Relaxed surfaces of Mo2TiSb (P4/nmm)

Miller indices refer to the conventional cell with roughly a = 3.2 Å, c = 13.5 Å. A slab's termination, or an adsorbate's site, needn't be the most stable one. Unless it was free, the lattice is the bulk crystal's, which may come from another functional.

A (001) slab (4 Mo, 2 Sb and 2 Ti atoms), relaxed in r2SCAN:
8
Lattice="3.2519 0 0 0 3.2519 0 0 0 25.5869" pbc="T T F"
Sb 2.439 2.439 7.362
Ti 0.813 0.813 9.038
Mo 2.439 2.439 10.492
Mo 0.813 0.813 12
Mo 2.439 2.439 13.587
Mo 0.813 0.813 15.095
Ti 2.439 2.439 16.549
Sb 0.813 0.813 18.224
